Relaxed point defects in BeP2 (C2/c)

Each is one defect in a periodic cell, named by the atoms that it adds and removes. Nearby atoms may have rearranged, and its site needn't be the most stable one. Unless it was free, the lattice is the bulk crystal's, which may come from another functional.

Be in place of one P atom (Be25P47, charge +1), loosely relaxed in r2SCAN:
72
Lattice="0 10.0396 0 -7.5346 0 -7.5195 -7.5255 5.0198 7.5161" pbc="T T T"
P -5.699 3.133 -5.607
P -8.169 5.609 -5.647
P -8.161 10.71 -5.632
P -4.375 1.888 -4.364
P -9.413 6.901 -4.372
P -6.919 9.403 -4.382
Be -9.419 1.865 -4.318
Be -6.896 4.429 -4.322
Be -4.42 6.899 -4.333
P -8.157 3.15 -3.167
Be -10.687 5.623 -3.211
Be -8.164 8.155 -3.192
Be -5.651 10.666 -3.215
P -5.638 5.663 -3.126
P -10.666 10.668 -3.119
P -6.792 1.987 -1.87
P -9.396 4.436 -1.895
P -4.373 4.377 -1.875
P -11.906 6.87 -1.901
P -6.964 6.892 -1.882
P -4.377 9.479 -1.902
P -11.963 11.907 -1.863
P -1.922 1.884 -1.848
P -9.515 9.293 -1.832
Be -8.126 10.64 -1.34
P -5.665 8.183 -0.666
P -10.615 13.134 -0.651
P -0.612 3.13 -0.596
Be -5.61 3.201 -0.559
P -13.192 5.632 -0.636
P -3.148 5.695 -0.638
Be -10.746 8.103 -0.561
Be -0.65 8.169 -0.569
Be -8.145 5.623 -0.547
Be -13.171 10.647 -0.539
Be -3.12 10.647 -0.54
P -4.39 1.904 0.599
Be -11.924 4.39 0.558
P -6.875 4.393 0.634
Be -1.897 4.42 0.553
Be -14.411 6.883 0.58
P -9.442 6.887 0.592
Be -4.39 6.916 0.584
P -11.93 9.377 0.633
P -1.872 9.4 0.641
P -14.453 11.932 0.6
Be -6.762 9.269 0.749
Be -9.499 12.016 0.728
P -3.087 3.135 1.87
P -10.666 5.593 1.882
P -5.643 5.696 1.893
P -8.151 8.132 1.869
P -3.182 8.166 1.9
P -10.669 10.671 1.885
P -5.639 10.663 1.888
P -13.145 13.171 1.863
P -8.162 13.183 1.908
P -4.396 4.371 3.126
P -9.417 9.386 3.142
Be -9.4 4.423 3.213
Be -6.914 6.881 3.203
Be -4.379 9.418 3.212
P -6.883 11.927 3.175
Be -10.649 8.159 4.348
Be -8.166 10.642 4.321
Be -5.625 13.191 4.344
P -8.148 5.661 4.408
P -5.666 8.15 4.372
P -10.676 13.171 4.355
P -6.91 4.334 5.643
P -6.897 9.455 5.646
P -9.362 11.935 5.616

Be in place of one P atom (Be25P47, charge -3), loosely relaxed in r2SCAN:
72
Lattice="0 10.0396 0 -7.5346 0 -7.5195 -7.5255 5.0198 7.5161" pbc="T T T"
P -6.943 6.854 -6.886
P -5.741 3.161 -5.605
Be -8.171 5.679 -5.639
P -8.167 10.705 -5.641
P -4.396 1.903 -4.384
P -9.403 6.869 -4.393
Be -4.452 6.906 -4.352
P -6.912 9.382 -4.402
Be -9.415 1.881 -4.348
Be -6.897 4.365 -4.304
P -8.149 3.149 -3.201
Be -10.685 5.667 -3.222
P -5.698 5.655 -3.179
Be -8.188 8.142 -3.209
P -3.163 8.124 -3.153
Be -5.679 10.657 -3.216
P -10.65 10.692 -3.133
P -6.889 1.878 -1.888
P -1.906 1.869 -1.873
P -9.407 4.441 -1.912
P -4.399 4.403 -1.888
P -11.902 6.897 -1.903
P -6.959 6.9 -1.887
P -9.411 9.363 -1.877
P -4.394 9.454 -1.89
P -11.952 11.913 -1.863
P -0.638 3.139 -0.579
Be -5.653 3.152 -0.596
Be -8.145 5.626 -0.565
P -3.111 5.629 -0.588
P -13.207 5.668 -0.631
P -5.628 8.125 -0.615
Be -10.693 8.162 -0.577
P -8.173 10.653 -0.602
P -10.64 13.182 -0.608
Be -0.616 8.14 -0.539
Be -13.175 10.681 -0.538
Be -3.123 10.65 -0.545
Be -11.93 4.427 0.542
Be -1.899 4.362 0.525
Be -6.912 9.404 0.547
P -4.397 1.911 0.613
P -6.891 4.375 0.625
Be -14.436 6.896 0.579
P -9.424 6.902 0.597
Be -4.345 6.895 0.58
P -11.929 9.391 0.629
P -1.89 9.379 0.64
Be -9.4 11.9 0.577
P -13.138 13.191 1.815
P -3.055 3.166 1.852
P -10.661 5.589 1.875
P -5.637 5.688 1.875
P -8.119 8.147 1.863
P -3.198 8.166 1.941
P -5.66 10.62 1.875
P -10.682 10.703 1.882
P -8.199 13.163 1.898
P -4.388 4.371 3.124
P -9.424 9.389 3.131
Be -9.401 4.379 3.197
Be -6.917 6.879 3.18
Be -4.387 9.446 3.201
P -6.893 11.916 3.16
Be -10.668 8.164 4.347
Be -8.173 10.64 4.331
Be -5.624 13.18 4.336
P -8.148 5.63 4.362
P -5.673 8.156 4.36
P -6.911 4.334 5.641
P -6.905 9.458 5.665
P -9.362 11.915 5.65

P in place of one Be atom (Be23P49, charge +1), loosely relaxed in r2SCAN:
72
Lattice="0 10.0396 0 -7.5346 0 -7.5195 -7.5255 5.0198 7.5161" pbc="T T T"
P -8.192 10.674 -5.659
P -8.169 5.606 -5.625
P -5.49 3.437 -5.263
P -9.392 6.927 -4.358
P -6.891 9.41 -4.418
Be -9.439 1.912 -4.346
P -4.334 1.892 -4.304
Be -4.413 6.894 -4.33
Be -6.942 4.519 -4.202
Be -10.681 5.62 -3.213
Be -8.148 8.19 -3.167
P -3.173 8.156 -3.158
Be -5.664 10.667 -3.204
P -8.183 3.146 -3.148
P -5.66 5.718 -3.081
P -10.66 10.679 -3.14
P -6.874 1.885 -1.907
P -1.92 1.851 -1.879
P -4.411 4.349 -1.885
P -9.416 4.445 -1.878
P -11.924 6.888 -1.913
P -9.443 9.366 -1.876
P -4.4 9.463 -1.882
P -11.962 11.915 -1.872
P -6.933 6.959 -1.813
P -13.252 5.469 -0.83
Be -5.676 3.146 -0.578
P -0.637 3.102 -0.637
P -3.138 5.633 -0.641
Be -0.66 8.12 -0.614
P -5.614 8.18 -0.569
P -8.176 10.683 -0.644
Be -3.143 10.652 -0.559
P -10.66 13.176 -0.611
Be -8.151 5.642 -0.546
Be -10.731 8.164 -0.542
Be -13.14 10.631 -0.518
Be -11.977 4.381 0.519
P -14.309 6.839 0.528
Be -6.918 9.439 0.539
P -4.417 1.882 0.593
P -6.89 4.385 0.63
Be -1.889 4.397 0.582
P -9.454 6.902 0.589
Be -4.354 6.888 0.57
P -1.879 9.378 0.576
P -14.461 11.914 0.589
Be -9.369 11.939 0.565
P -11.875 9.446 0.721
P -3.109 3.13 1.847
P -10.739 5.602 1.833
P -8.133 8.153 1.838
P -13.147 13.156 1.839
P -5.636 5.694 1.866
P -3.162 8.16 1.903
P -5.657 10.603 1.86
P -10.597 10.772 1.891
P -8.19 13.184 1.895
P -4.395 4.38 3.109
Be -6.93 6.886 3.142
P -9.401 9.403 3.119
P -6.881 11.898 3.133
Be -9.46 4.402 3.151
Be -4.379 9.437 3.191
P -8.189 5.646 4.308
P -5.671 8.131 4.335
Be -10.628 8.197 4.341
Be -8.157 10.632 4.318
Be -5.611 13.137 4.268
P -6.99 4.226 5.466
P -9.389 11.901 5.597
P -6.851 9.431 5.655

P in place of one Be atom (Be23P49, charge +3), relaxed in r2SCAN:
72
Lattice="0 10.0396 0 -7.5346 0 -7.5195 -7.5255 5.0198 7.5161" pbc="T T T"
P -5.633 3.198 -5.565
P -8.172 5.614 -5.63
P -8.225 10.64 -5.578
P -9.401 6.921 -4.355
P -6.88 9.382 -4.401
Be -9.466 1.923 -4.317
Be -6.941 4.442 -4.284
Be -4.41 6.888 -4.332
Be -10.68 5.609 -3.214
Be -8.156 8.17 -3.169
Be -5.672 10.65 -3.187
P -8.18 3.132 -3.146
P -5.633 5.666 -3.125
P -10.664 10.674 -3.126
P -1.936 1.833 -1.865
P -6.87 1.884 -1.898
P -4.406 4.345 -1.879
P -9.411 4.445 -1.883
P -6.941 6.91 -1.863
P -11.879 6.955 -1.923
P -9.409 9.382 -1.882
P -4.394 9.448 -1.888
P -11.957 11.931 -1.869
P -0.669 3.191 -0.668
P -13.134 5.609 -0.709
P -3.137 5.649 -0.65
Be -5.676 3.145 -0.574
Be -8.14 5.623 -0.554
P -5.626 8.146 -0.607
Be -0.656 8.133 -0.582
Be -10.656 8.168 -0.581
Be -13.158 10.665 -0.553
P -8.168 10.688 -0.634
P -10.656 13.18 -0.614
Be -3.162 10.643 -0.539
Be -6.911 9.435 0.539
P -4.423 1.889 0.604
Be -11.911 4.389 0.588
P -6.897 4.373 0.633
Be -1.921 4.433 0.601
P -14.42 6.889 0.562
P -9.416 6.909 0.586
Be -4.369 6.884 0.564
P -11.88 9.418 0.588
P -1.899 9.365 0.589
P -14.458 11.917 0.593
Be -9.396 11.921 0.573
P -8.113 8.156 1.838
P -13.139 13.151 1.838
P -3.116 3.134 1.856
P -10.646 5.606 1.861
P -5.644 5.686 1.867
P -3.177 8.156 1.912
P -5.655 10.627 1.881
P -10.664 10.703 1.894
P -8.2 13.178 1.903
P -4.405 4.384 3.118
P -11.899 6.869 3.146
Be -6.918 6.892 3.143
P -9.412 9.38 3.11
Be -9.402 4.4 3.2
Be -4.378 9.451 3.193
P -6.889 11.93 3.159
P -5.669 8.147 4.324
Be -10.66 8.197 4.334
Be -8.183 10.651 4.296
Be -5.613 13.18 4.326
P -8.144 5.675 4.362
P -10.682 13.174 4.352
P -6.949 4.346 5.623
P -6.852 9.463 5.617
P -9.375 11.918 5.597

P in place of one Be atom (Be23P49, charge -1), loosely relaxed in r2SCAN:
72
Lattice="0 10.0396 0 -7.5346 0 -7.5195 -7.5255 5.0198 7.5161" pbc="T T T"
P -8.266 5.721 -5.72
P -8.153 10.725 -5.651
P -5.666 3.119 -5.582
Be -9.417 1.909 -4.37
Be -4.438 6.89 -4.389
P -9.495 7.004 -4.386
P -6.931 9.405 -4.39
P -7.712 5.155 -3.774
Be -10.681 5.627 -3.211
P -3.177 8.128 -3.171
Be -8.154 8.176 -3.193
Be -5.652 10.635 -3.204
P -8.169 3.121 -3.118
P -5.665 5.689 -3.135
P -10.635 10.714 -3.125
P -1.908 1.883 -1.865
P -4.385 4.31 -1.862
P -11.884 6.909 -1.893
P -9.401 9.375 -1.873
P -4.388 9.455 -1.883
P -6.845 1.822 -1.833
P -9.469 4.403 -1.823
P -6.941 6.953 -1.829
P -11.96 11.914 -1.847
Be -5.671 3.137 -0.557
P -3.149 5.645 -0.636
P -13.178 5.655 -0.632
Be -10.671 8.167 -0.573
P -5.603 8.166 -0.566
Be -0.66 8.182 -0.605
P -8.159 10.629 -0.577
Be -3.124 10.666 -0.568
Be -8.152 5.625 -0.537
Be -13.149 10.625 -0.548
P -10.671 13.122 -0.54
Be -1.902 4.373 0.516
P -4.409 1.891 0.593
Be -11.929 4.408 0.557
P -6.899 4.381 0.627
Be -14.374 6.902 0.586
P -9.416 6.903 0.607
Be -4.369 6.895 0.567
P -11.909 9.364 0.637
Be -6.902 9.404 0.594
P -1.875 9.426 0.611
Be -9.387 11.881 0.608
P -14.412 11.974 0.551
P -3.092 3.148 1.861
P -10.643 5.566 1.882
P -5.641 5.691 1.873
P -8.117 8.146 1.884
P -3.236 8.226 1.856
P -5.652 10.634 1.896
P -10.672 10.693 1.882
P -13.146 13.207 1.858
P -8.19 13.168 1.908
P -4.389 4.383 3.126
P -11.894 6.875 3.138
P -9.422 9.384 3.141
Be -9.389 4.385 3.206
Be -6.909 6.894 3.189
Be -4.38 9.474 3.212
P -6.878 11.933 3.173
Be -10.646 8.136 4.331
Be -8.166 10.644 4.313
Be -5.613 13.187 4.343
P -8.139 5.653 4.384
P -5.65 8.161 4.367
P -6.891 4.347 5.626
P -6.894 9.46 5.639
P -9.379 11.912 5.608
P -8.116 8.139 6.911

P in place of one Be atom (Be23P49, charge -3), loosely relaxed in r2SCAN:
72
Lattice="0 10.0396 0 -7.5346 0 -7.5195 -7.5255 5.0198 7.5161" pbc="T T T"
P -8.187 10.718 -5.782
P -8.164 5.577 -5.668
P -5.326 3.395 -5.201
P -6.953 9.453 -4.454
Be -9.417 1.864 -4.4
P -9.41 6.893 -4.37
Be -4.411 6.91 -4.358
Be -6.925 4.46 -4.265
P -4.243 1.786 -4.195
P -8.197 3.137 -3.196
Be -10.686 5.616 -3.229
Be -8.156 8.198 -3.221
P -3.181 8.16 -3.162
Be -5.684 10.623 -3.211
P -10.658 10.679 -3.173
P -5.652 5.687 -3.133
P -1.983 1.815 -1.918
P -6.877 1.885 -1.928
P -4.408 4.327 -1.906
P -9.428 4.437 -1.892
P -11.874 6.915 -1.947
P -6.959 6.924 -1.854
P -9.434 9.358 -1.893
P -4.432 9.447 -1.876
P -11.964 11.904 -1.879
P -13.191 5.688 -0.691
P -8.178 10.679 -0.654
Be -5.684 3.138 -0.594
Be -8.162 5.63 -0.561
P -3.155 5.62 -0.639
P -5.659 8.119 -0.566
Be -10.727 8.173 -0.574
Be -0.702 8.163 -0.573
Be -3.141 10.601 -0.557
P -10.675 13.178 -0.6
Be -13.18 10.63 -0.536
Be -11.97 4.435 0.53
Be -1.881 4.359 0.532
Be -6.932 9.419 0.536
Be -9.371 11.938 0.55
P -4.417 1.875 0.573
P -6.911 4.361 0.624
Be -4.413 6.819 0.58
P -9.455 6.909 0.569
P -14.457 11.935 0.575
P -13.947 7.361 0.651
P -1.95 9.337 0.691
P -11.891 9.443 0.676
P -3.116 3.128 1.846
P -8.139 8.154 1.845
P -13.161 13.2 1.843
P -10.672 5.568 1.876
P -5.667 5.679 1.878
P -3.283 8.044 1.924
P -5.657 10.601 1.856
P -10.598 10.8 1.86
P -8.198 13.152 1.88
P -4.412 4.364 3.118
P -9.419 9.42 3.113
Be -9.414 4.376 3.188
Be -6.947 6.882 3.174
Be -4.401 9.402 3.193
P -6.881 11.905 3.152
P -5.698 8.144 4.34
Be -10.609 8.172 4.348
Be -8.168 10.634 4.315
Be -5.635 13.163 4.327
P -8.188 5.628 4.356
P -6.943 4.31 5.603
P -9.394 11.914 5.604
P -6.918 9.445 5.652
P -8.138 8.073 6.887

P in place of one Be atom (Be23P49, charge +2, atomic moments summing to 0.5 μB), relaxed in r2SCAN:
72
Lattice="0 10.0396 0 -7.5346 0 -7.5195 -7.5255 5.0198 7.5161" pbc="T T T"
P -8.166 5.604 -5.628
P -8.228 10.643 -5.639
P -5.51 3.359 -5.383
P -9.398 6.918 -4.361
P -6.891 9.399 -4.422
Be -9.452 1.914 -4.336
P -4.339 1.875 -4.326
Be -4.407 6.896 -4.331
Be -6.928 4.485 -4.236
P -8.177 3.138 -3.151
Be -10.683 5.615 -3.212
Be -8.152 8.181 -3.177
Be -5.669 10.66 -3.204
P -5.641 5.7 -3.096
P -10.662 10.678 -3.133
P -1.945 1.836 -1.887
P -6.869 1.883 -1.906
P -4.407 4.348 -1.879
P -9.414 4.444 -1.885
P -11.903 6.924 -1.91
P -9.424 9.374 -1.883
P -4.404 9.453 -1.89
P -11.963 11.922 -1.869
P -6.941 6.936 -1.84
P -13.199 5.545 -0.759
P -0.671 3.123 -0.661
Be -5.676 3.144 -0.577
Be -8.146 5.631 -0.552
P -3.136 5.64 -0.643
Be -0.662 8.123 -0.598
Be -10.689 8.172 -0.56
P -5.623 8.162 -0.589
Be -3.161 10.642 -0.554
P -8.17 10.686 -0.642
P -10.656 13.178 -0.614
Be -13.148 10.645 -0.53
P -14.409 6.842 0.536
Be -6.915 9.438 0.54
P -4.42 1.885 0.597
Be -11.944 4.389 0.555
P -6.892 4.379 0.63
Be -1.904 4.409 0.589
P -9.431 6.908 0.586
Be -4.367 6.881 0.566
P -1.908 9.355 0.58
P -14.46 11.915 0.591
Be -9.374 11.936 0.567
P -11.857 9.447 0.663
P -10.687 5.609 1.849
P -8.122 8.157 1.839
P -13.142 13.154 1.836
P -3.115 3.132 1.853
P -5.644 5.69 1.867
P -3.182 8.146 1.908
P -5.655 10.615 1.872
P -10.612 10.755 1.896
P -8.191 13.182 1.897
P -4.402 4.382 3.113
Be -6.924 6.892 3.144
P -9.402 9.396 3.117
P -6.885 11.914 3.147
Be -9.426 4.401 3.172
Be -4.38 9.442 3.195
P -8.168 5.66 4.334
P -5.671 8.14 4.335
Be -10.639 8.198 4.341
Be -8.165 10.639 4.312
Be -5.615 13.161 4.3
P -10.688 13.178 4.355
P -6.968 4.29 5.551
P -6.858 9.437 5.645
P -9.383 11.908 5.596

P in place of one Be atom (Be23P49, charge -2, atomic moments summing to 0.4 μB), loosely relaxed in r2SCAN:
72
Lattice="0 10.0396 0 -7.5346 0 -7.5195 -7.5255 5.0198 7.5161" pbc="T T T"
P -8.171 5.599 -5.65
P -8.218 10.648 -5.675
P -5.385 3.446 -5.165
Be -9.435 1.85 -4.365
P -9.405 6.9 -4.364
Be -4.416 6.892 -4.357
P -6.946 9.404 -4.41
P -4.3 1.828 -4.23
Be -6.966 4.485 -4.229
P -8.204 3.132 -3.178
Be -10.676 5.603 -3.248
Be -8.152 8.172 -3.18
P -3.182 8.152 -3.164
Be -5.686 10.621 -3.204
P -5.662 5.69 -3.115
P -10.667 10.677 -3.144
P -11.867 6.89 -1.978
P -1.915 1.844 -1.855
P -6.877 1.879 -1.921
P -4.409 4.331 -1.899
P -9.428 4.435 -1.889
P -9.436 9.357 -1.88
P -4.411 9.453 -1.874
P -11.969 11.913 -1.862
P -6.946 6.924 -1.821
P -13.2 5.634 -0.77
Be -5.681 3.138 -0.592
Be -8.161 5.626 -0.552
P -3.148 5.623 -0.641
P -5.639 8.142 -0.56
Be -10.731 8.152 -0.581
Be -0.688 8.154 -0.582
P -8.183 10.679 -0.646
P -10.677 13.184 -0.594
Be -13.174 10.634 -0.539
Be -3.124 10.615 -0.546
Be -11.992 4.426 0.52
P -13.932 7.308 0.52
Be -6.929 9.428 0.54
P -4.415 1.876 0.575
P -6.908 4.363 0.623
Be -1.873 4.38 0.551
Be -4.394 6.838 0.582
P -9.456 6.904 0.574
P -14.456 11.93 0.579
Be -9.382 11.934 0.558
P -1.924 9.344 0.677
P -11.927 9.396 0.663
P -3.103 3.113 1.841
P -8.139 8.151 1.84
P -13.157 13.188 1.847
P -10.714 5.588 1.857
P -5.658 5.673 1.872
P -3.249 8.078 1.916
P -5.66 10.608 1.857
P -10.62 10.767 1.851
P -8.205 13.171 1.879
P -4.402 4.352 3.106
P -9.428 9.411 3.104
P -6.89 11.915 3.136
Be -9.441 4.396 3.178
Be -6.94 6.884 3.16
Be -4.393 9.418 3.188
P -8.186 5.639 4.348
P -5.681 8.145 4.325
Be -8.178 10.645 4.285
Be -5.628 13.154 4.309
Be -10.609 8.168 4.362
P -6.955 4.285 5.557
P -6.888 9.485 5.603
P -9.389 11.91 5.6
P -8.074 8.162 6.889

One interstitial Be atom (Be49P96, charge +2), relaxed in r2SCAN:
145
Lattice="2.5054 10.0396 -7.5172 -10.0401 10.0396 -0.0023 12.5547 5.0198 7.5207" pbc="T T T"
P -0.581 13.175 -5.665
P -5.604 18.198 -5.657
P 1.879 10.716 -5.641
P -3.138 15.73 -5.633
P 0.624 6.911 -4.351
P 3.127 9.402 -4.4
P -4.376 11.914 -4.354
P 5.659 11.928 -4.364
P -1.884 14.414 -4.401
P 0.642 16.945 -4.36
Be -1.874 9.433 -4.293
Be 0.608 11.914 -4.331
Be -6.851 14.491 -4.271
Be 3.139 14.455 -4.306
Be -4.401 16.942 -4.331
Be -1.873 19.473 -4.308
Be 1.907 8.174 -3.188
Be 4.382 10.65 -3.211
Be -3.114 13.195 -3.188
P 1.866 13.172 -3.156
Be 6.922 13.184 -3.193
Be -0.641 15.67 -3.214
P -3.149 18.198 -3.15
Be 1.898 18.213 -3.189
P -0.621 10.686 -3.122
P -5.623 15.726 -3.103
P 4.398 15.705 -3.119
P -0.628 20.727 -3.125
P 0.61 4.453 -1.885
P -1.841 6.91 -1.895
P 0.625 9.369 -1.882
P -4.39 9.461 -1.874
P 5.645 9.459 -1.877
P -6.845 11.91 -1.909
P -1.93 11.922 -1.858
P 3.177 11.925 -1.902
P 8.111 11.926 -1.857
P -4.383 14.389 -1.874
P 5.644 14.384 -1.886
P 0.619 14.472 -1.886
P 10.663 14.479 -1.878
P -1.839 16.942 -1.902
P 3.081 16.927 -1.851
P 8.206 16.947 -1.909
P 0.618 19.409 -1.887
P 5.662 19.509 -1.873
P 3.181 21.971 -1.91
P 3.092 6.917 -1.848
P 6.914 15.686 -0.659
P 1.855 20.744 -0.657
P -0.61 3.134 -0.61
P -3.145 5.667 -0.638
P -5.628 8.155 -0.607
Be -0.643 8.173 -0.57
P 4.411 8.159 -0.597
Be 6.914 10.65 -0.55
P -8.164 10.69 -0.641
P 1.877 10.681 -0.639
Be -5.663 13.197 -0.57
P -0.615 13.171 -0.607
Be 4.38 13.183 -0.576
P 9.424 13.175 -0.606
P -3.14 15.709 -0.633
Be 1.881 15.655 -0.558
Be -0.649 18.214 -0.575
P 4.397 18.202 -0.605
Be 9.4 18.198 -0.574
Be 6.926 20.699 -0.558
Be 4.365 23.225 -0.569
Be 1.902 5.632 -0.545
Be -3.121 10.649 -0.544
Be 11.929 15.663 -0.543
Be -1.892 4.419 0.545
Be -6.906 9.436 0.541
Be 3.124 9.433 0.548
Be -1.895 14.449 0.541
Be 5.698 16.899 0.535
Be 3.085 19.509 0.512
Be 0.647 1.882 0.575
P 3.141 4.378 0.641
Be -4.372 6.897 0.572
P 0.609 6.906 0.6
Be 5.662 6.894 0.576
P -1.875 9.398 0.639
P 8.156 9.394 0.639
P -4.409 11.925 0.598
Be 0.64 11.908 0.567
P 5.629 11.924 0.601
Be 10.676 11.922 0.576
P 3.125 14.411 0.625
Be 8.15 14.447 0.552
P 13.186 14.419 0.642
P 0.612 16.931 0.59
P 10.656 16.949 0.608
P 8.169 19.455 0.624
P 5.651 21.966 0.594
P 6.946 13.171 1.848
P 1.839 3.14 1.906
P -0.626 5.605 1.877
P 4.392 5.694 1.88
P -3.176 8.157 1.906
P 1.928 8.153 1.852
P 6.855 8.156 1.905
P -5.645 10.625 1.878
P 4.396 10.621 1.877
P -0.627 10.71 1.883
P 9.408 10.711 1.871
P -3.095 13.175 1.852
P 1.839 13.172 1.908
P 11.878 13.177 1.898
P -0.625 15.642 1.88
P 9.416 15.641 1.874
P 4.391 15.722 1.878
P 1.917 18.193 1.86
Be 4.395 18.196 1.886
P 6.87 18.195 1.9
P 4.394 20.669 1.88
P 5.642 4.376 3.117
P 0.627 9.393 3.118
P 10.658 9.417 3.136
P 5.663 14.417 3.13
Be 3.116 6.895 3.184
P 8.173 6.911 3.151
Be 5.657 9.437 3.215
Be -1.902 11.912 3.182
P 3.161 11.924 3.154
Be 8.143 11.915 3.197
Be 0.634 14.446 3.208
Be 3.087 16.895 3.225
Be 6.896 5.623 4.298
Be 9.428 8.16 4.332
Be 1.868 10.646 4.302
Be 11.903 10.659 4.316
Be 4.408 13.189 4.327
Be 6.905 15.659 4.313
P 4.376 8.149 4.367
P 6.911 10.684 4.396
P -0.647 13.175 4.359
P 9.398 13.172 4.372
P 1.871 15.684 4.421
P 4.389 18.2 4.365
P 8.162 9.374 5.64
P 3.149 14.385 5.648
P 10.621 6.91 5.671
P 5.614 11.936 5.654

Be in place of one P atom (Be49P95, charge -2, atomic moments summing to 0.5 μB), relaxed in r2SCAN:
144
Lattice="2.5054 10.0396 -7.5172 -10.0401 10.0396 -0.0023 12.5547 5.0198 7.5207" pbc="T T T"
P -0.547 13.196 -5.663
P -5.602 18.196 -5.66
P 1.882 10.711 -5.637
P -3.123 15.73 -5.64
P 0.643 6.908 -4.357
P 3.133 9.401 -4.391
P -4.379 11.927 -4.359
P 5.648 11.947 -4.384
P -1.87 14.419 -4.397
P 0.642 16.921 -4.376
Be -1.875 9.434 -4.292
Be 0.613 11.921 -4.335
Be 3.136 14.395 -4.311
Be -6.892 14.452 -4.299
Be -4.395 16.933 -4.336
Be -1.875 19.487 -4.314
Be 1.903 8.172 -3.181
Be 4.38 10.67 -3.21
Be -3.108 13.191 -3.195
P 1.873 13.178 -3.175
Be 6.902 13.197 -3.189
Be -0.639 15.712 -3.223
P 4.35 15.697 -3.167
P -3.149 18.201 -3.153
Be 1.859 18.196 -3.207
P -0.614 10.693 -3.129
P -5.629 15.709 -3.13
P -0.628 20.731 -3.116
P -1.82 6.904 -1.871
P 3.103 6.902 -1.864
P 0.62 9.37 -1.877
P -4.388 9.455 -1.875
P 5.644 9.468 -1.879
P -6.86 11.926 -1.898
P -1.923 11.926 -1.858
P 3.162 11.926 -1.894
P 8.109 11.94 -1.854
P -4.391 14.387 -1.88
P 5.635 14.415 -1.893
P 0.625 14.488 -1.903
P 10.667 14.484 -1.873
P -1.849 16.941 -1.892
P 3.074 16.95 -1.881
P 8.202 16.954 -1.896
P 0.633 19.419 -1.879
P 5.642 19.495 -1.881
P 3.181 21.966 -1.899
P 0.626 4.447 -1.849
P -0.621 3.134 -0.584
P -3.094 5.654 -0.585
P -5.62 8.143 -0.599
P 4.403 8.163 -0.605
P -8.163 10.683 -0.634
P 1.872 10.671 -0.629
Be -5.668 13.191 -0.562
P -0.602 13.18 -0.614
Be 4.377 13.193 -0.587
P 9.425 13.183 -0.596
P -3.157 15.709 -0.628
Be 1.892 15.67 -0.564
P 6.902 15.709 -0.633
Be -0.645 18.212 -0.578
P 4.4 18.184 -0.612
Be 9.412 18.211 -0.567
P 1.872 20.735 -0.627
Be 6.917 20.685 -0.551
Be 4.376 23.23 -0.572
Be 1.895 5.674 -0.534
Be -0.605 8.153 -0.547
Be -3.107 10.641 -0.539
Be 6.912 10.66 -0.547
Be 11.936 15.684 -0.545
Be -6.902 9.431 0.546
Be -1.894 14.453 0.541
Be 3.127 19.472 0.545
Be 0.642 1.875 0.573
Be -1.881 4.351 0.552
P 3.128 4.381 0.636
Be -4.342 6.905 0.592
P 0.615 6.88 0.626
Be 5.648 6.895 0.578
P -1.878 9.379 0.65
Be 3.124 9.439 0.558
P 8.163 9.401 0.637
P -4.402 11.922 0.601
Be 0.637 11.903 0.569
P 5.634 11.939 0.609
Be 10.685 11.924 0.584
P 3.142 14.419 0.628
P 13.185 14.422 0.639
Be 8.147 14.462 0.558
P 0.614 16.948 0.6
Be 5.669 16.939 0.57
P 10.662 16.956 0.626
P 8.171 19.441 0.639
P 5.639 21.968 0.604
P 1.933 8.172 1.828
P 1.801 3.161 1.898
P 4.375 5.695 1.882
Be -0.64 5.753 1.868
P -3.184 8.173 1.943
P 6.858 8.158 1.901
P -5.642 10.626 1.882
P 4.397 10.626 1.869
P -0.629 10.708 1.882
P 9.413 10.714 1.886
P -3.092 13.178 1.855
P 1.839 13.17 1.889
P 6.956 13.182 1.859
P 11.884 13.183 1.912
P -0.625 15.646 1.877
P 9.411 15.636 1.889
P 4.395 15.733 1.875
P 1.928 18.196 1.858
P 6.863 18.199 1.905
P 4.398 20.664 1.88
P 5.638 4.384 3.121
P 0.625 9.383 3.116
P 10.667 9.402 3.13
P 3.154 11.925 3.149
P 5.647 14.422 3.121
Be 3.089 6.906 3.175
P 8.177 6.916 3.158
Be 5.654 9.433 3.212
Be -1.899 11.911 3.186
Be 8.142 11.917 3.198
Be 0.645 14.443 3.204
Be 3.128 16.932 3.189
Be 6.891 5.634 4.307
Be 9.435 8.173 4.346
Be 1.862 10.642 4.295
Be 11.919 10.649 4.326
Be 4.416 13.184 4.325
Be 6.896 15.669 4.313
P 4.371 8.145 4.358
P 6.908 10.68 4.394
P -0.641 13.174 4.365
P 9.412 13.159 4.382
P 1.897 15.688 4.38
P 4.371 18.199 4.377
P 3.148 14.386 5.633
P 10.645 6.903 5.654
P 8.179 9.391 5.66
P 5.611 11.927 5.659
